Relaxed crystal structures

CsNbSBr4 (C2), relaxed in rev-vdW-DF2:
{"group": "C2", "cell": {"a": 11.964, "b": 5.38, "c": 7.469, "beta": 110.01}, "sites": [["Cs", "2a", 0, 0, 0], ["Nb", "2b", 0, 0.4122, 0.5], ["S", "2b", 0, 0.0102, 0.5], ["Br", "4c", 0.1525, 0.5071, 0.3434], ["Br", "4c", 0.1604, 0.5089, 0.8214]]}

CsNbOF4 (C2), relaxed in rev-vdW-DF2:
{"group": "C2", "cell": {"a": 9.787, "b": 4.032, "c": 6.961, "beta": 114.81}, "sites": [["Cs", "2a", 0, 0, 0], ["Nb", "2b", 0, 0.455, 0.5], ["O", "2b", 0, 0.0116, 0.5], ["F", "4c", 0.1362, 0.5171, 0.3662], ["F", "4c", 0.16, 0.516, 0.7831]]}

NbO(PO4) (P4/n), relaxed in rev-vdW-DF2:
{"group": "P4/n", "origin": 2, "cell": {"a": 6.436, "c": 4.081}, "sites": [["Nb", "2c", 0.25, 0.25, 0.2197], ["P", "2b", 0.25, 0.75, 0.5], ["O", "2c", 0.25, 0.25, 0.7844], ["O", "8g", 0.277, 0.5561, 0.283]]}

Nb2O5 (C2/m), relaxed in rev-vdW-DF2:
{"group": "C2/m", "cell": {"a": 12.942, "b": 3.834, "c": 3.981, "beta": 90.67}, "sites": [["Nb", "4i", 0.1464, 0, 0.0638], ["O", "2a", 0, 0, 0], ["O", "4i", 0.3152, 0, -0.0034], ["O", "4i", 0.1489, 0, 0.5136]]}

TiNb2MoO10 (P21/m), relaxed in rev-vdW-DF2:
{"group": "P2_1/m", "cell": {"a": 3.964, "b": 7.571, "c": 12.786, "beta": 90.6}, "sites": [["Ti", "2e", 0.0751, 0.25, 0.6485], ["Nb", "4f", 0.0612, 0.5007, 0.1484], ["Mo", "2e", 0.9206, 0.25, 0.3575], ["O", "2a", 0, 0, 0], ["O", "2e", 0.0009, 0.25, 0.8087], ["O", "2e", 0.4841, 0.25, 0.3501], ["O", "2e", 0.4986, 0.25, 0.6421], ["O", "2e", 0.991, 0.25, 0.4939], ["O", "2e", 0.9981, 0.25, 0.1869], ["O", "4f", 0.0045, 0.5096, 0.6798], ["O", "4f", 0.4866, 0.0008, 0.8494]]}

Nb4SbO8(PO4)3 (P-4), relaxed in rev-vdW-DF2:
{"group": "P-4", "cell": {"a": 9.207, "c": 4.07}, "sites": [["Sb", "1b", 0, 0, 0.5], ["P", "1d", 0.5, 0.5, 0.5], ["P", "2g", 0, 0.5, 0.5014], ["Nb", "4h", 0.2575, 0.2578, 0.2106], ["O", "4h", 0.2581, 0.2593, 0.7731], ["O", "4h", 0.143, 0.0789, 0.2309], ["O", "4h", 0.3854, 0.428, 0.2798], ["O", "4h", 0.0783, 0.3832, 0.2879], ["O", "4h", 0.4268, 0.1193, 0.2866]]}

Nb2O5 (Pmmn), relaxed in rev-vdW-DF2:
{"group": "Pmmn", "origin": 2, "cell": {"a": 12.968, "b": 3.833, "c": 3.975}, "sites": [["Nb", "4f", 0.1036, 0.25, 0.934], ["O", "4f", 0.1008, 0.25, 0.4833], ["O", "4f", 0.9347, 0.25, 0.0049], ["O", "2a", 0.25, 0.25, -0.0127]]}

Nb2O5 (Pbam), relaxed in rev-vdW-DF2:
{"group": "Pbam", "cell": {"a": 6.232, "b": 7.369, "c": 3.787}, "sites": [["Nb", "4g", 0.2235, 0.3816, 0], ["O", "2a", 0, 0, 0], ["O", "4g", 0.1107, 0.6392, 0], ["O", "4h", 0.1974, 0.3395, 0.5]]}

TiNb2MoO10 (P21), relaxed in rev-vdW-DF2:
{"group": "P2_1", "cell": {"a": 7.587, "b": 12.793, "c": 3.96, "beta": 90}, "sites": [["Mo", "2a", 0.1231, 0.108, 0.9171], ["Ti", "2a", 0.1237, 0.4032, 0.9273], ["Nb", "2a", 0.6257, 0.1036, 0.928], ["Nb", "2a", 0.6271, 0.3988, 0.9383], ["O", "2a", 0.12, 0.2451, 0.9824], ["O", "2a", 0.631, 0.2521, 0.9877], ["O", "2a", 0.1255, 0.9429, 0.0004], ["O", "2a", 0.6235, 0.9414, 0.0018], ["O", "2a", 0.1177, 0.5714, 0.0046], ["O", "2a", 0.6335, 0.5764, 0.0072], ["O", "2a", 0.1233, 0.1027, 0.4814], ["O", "2a", 0.1246, 0.3969, 0.5017], ["O", "2a", 0.6245, 0.1041, 0.4771], ["O", "2a", 0.6258, 0.4055, 0.484]]}

TiNb6MoO20 (Pm), relaxed in rev-vdW-DF2:
{"group": "Pm", "cell": {"a": 12.906, "b": 7.624, "c": 3.957, "beta": 89.99}, "sites": [["Mo", "1a", 0.1034, 0, 0.9186], ["Ti", "1b", 0.1024, 0.5, 0.9177], ["Nb", "1a", 0.3974, 0, 0.9406], ["Nb", "1b", 0.3899, 0.5, 0.9409], ["Nb", "2c", 0.6047, 0.2516, 0.0634], ["Nb", "2c", 0.899, 0.2519, 0.0645], ["O", "1a", 0.9389, 0, 0.0023], ["O", "1b", 0.9378, 0.5, 0.0043], ["O", "1a", 0.5607, 0, 0.0024], ["O", "1b", 0.5696, 0.5, 0.0047], ["O", "2c", 0.0688, 0.2385, 0.9909], ["O", "2c", 0.434, 0.2487, 0.9986], ["O", "1a", 0.2421, 0, 0.9882], ["O", "1b", 0.2486, 0.5, 0.9828], ["O", "2c", 0.7518, 0.2474, 0.0126], ["O", "1a", 0.1007, 0, 0.4824], ["O", "1b", 0.0985, 0.5, 0.4922], ["O", "1a", 0.3869, 0, 0.4875], ["O", "1b", 0.4028, 0.5, 0.4848], ["O", "2c", 0.6013, 0.2453, 0.517], ["O", "2c", 0.9014, 0.2478, 0.5177]]}

TiNb2MoO10 (P2/m), relaxed in rev-vdW-DF2:
{"group": "P2/m", "cell": {"a": 12.721, "b": 3.795, "c": 7.918, "beta": 90.56}, "sites": [["Mo", "2m", 0.1391, 0, 0.2782], ["Ti", "2m", 0.8469, 0, 0.2028], ["Nb", "2n", 0.3555, 0.5, 0.221], ["Nb", "2n", 0.6543, 0.5, 0.2806], ["O", "2m", 0.0008, 0, 0.2557], ["O", "2n", 0.5018, 0.5, 0.2535], ["O", "2m", 0.3096, 0, 0.2482], ["O", "2m", 0.6878, 0, 0.2442], ["O", "2n", 0.1749, 0.5, 0.2511], ["O", "2n", 0.8194, 0.5, 0.2455], ["O", "2m", 0.15, 0, 0.496], ["O", "2m", 0.8539, 0, -0.0132], ["O", "2n", 0.3516, 0.5, 0.9948], ["O", "2n", 0.6548, 0.5, 0.5074]]}

TiNb2WO10 (P21/m), relaxed in rev-vdW-DF2:
{"group": "P2_1/m", "cell": {"a": 3.942, "b": 7.595, "c": 12.804, "beta": 90.6}, "sites": [["Ti", "2e", 0.0724, 0.25, 0.6477], ["Nb", "4f", 0.0588, 0.5016, 0.1483], ["W", "2e", 0.9323, 0.25, 0.3563], ["O", "2a", 0, 0, 0], ["O", "2e", -0.0005, 0.25, 0.8098], ["O", "2e", 0.4829, 0.25, 0.3497], ["O", "2e", 0.4987, 0.25, 0.6436], ["O", "2e", 0.9929, 0.25, 0.4946], ["O", "2e", 0.9999, 0.25, 0.1881], ["O", "4f", 0.0044, 0.5084, 0.68], ["O", "4f", 0.4859, -0.0001, 0.8497]]}

Nb2O5 (C2/c), relaxed in rev-vdW-DF2:
{"group": "C2/c", "cell": {"a": 12.842, "b": 4.9, "c": 5.575, "beta": 104.66}, "sites": [["Nb", "8f", 0.1402, 0.2412, 0.2523], ["O", "4e", 0, 0.1024, 0.25], ["O", "8f", 0.1096, 0.4447, 0.9718], ["O", "8f", 0.2056, 0.0716, 0.6285]]}

Nb2O5 (C2/m), relaxed in rev-vdW-DF2:
{"group": "C2/m", "cell": {"a": 28.809, "b": 3.814, "c": 17.743, "beta": 125.07}, "sites": [["Nb", "4i", 0.98, 0, 0.13], ["Nb", "4i", 0.1123, 0, 0.133], ["Nb", "4i", 0.0752, 0, 0.4028], ["Nb", "4i", 0.2082, 0, 0.4023], ["Nb", "4i", 0.9388, 0, 0.3991], ["Nb", "4i", 0.342, 0, 0.3998], ["Nb", "4i", 0.8451, 0, 0.129], ["Nb", "4i", 0.2478, 0, 0.1325], ["O", "4i", 0.9352, 0, -0.0002], ["O", "4i", 0.7914, 0, -0.0012], ["O", "4i", 0.0527, 0, 0.1494], ["O", "4i", 0.1448, 0, 0.4133], ["O", "4i", 0.9081, 0, 0.131], ["O", "4i", 0.1873, 0, 0.1368], ["O", "4i", 0.0153, 0, 0.4407], ["O", "4i", 0.2858, 0, 0.4155], ["O", "4i", 0.0242, 0, 0.2827], ["O", "4i", 0.1692, 0, 0.28], ["O", "4i", 0.8979, 0, 0.2762], ["O", "4i", 0.3042, 0, 0.2763], ["O", "4i", 0.1296, 0, 0.5739], ["O", "4i", 0.2732, 0, 0.5614], ["O", "4i", 0.4115, 0, 0.555], ["O", "4i", 0.7703, 0, 0.1423], ["O", "4i", 0.3312, 0, 0.1408], ["O", "4i", 0.4257, 0, 0.4118], ["O", "4i", 0.4808, 0, 0.1475], ["O", "4i", 0.6236, 0, 0.1441]]}
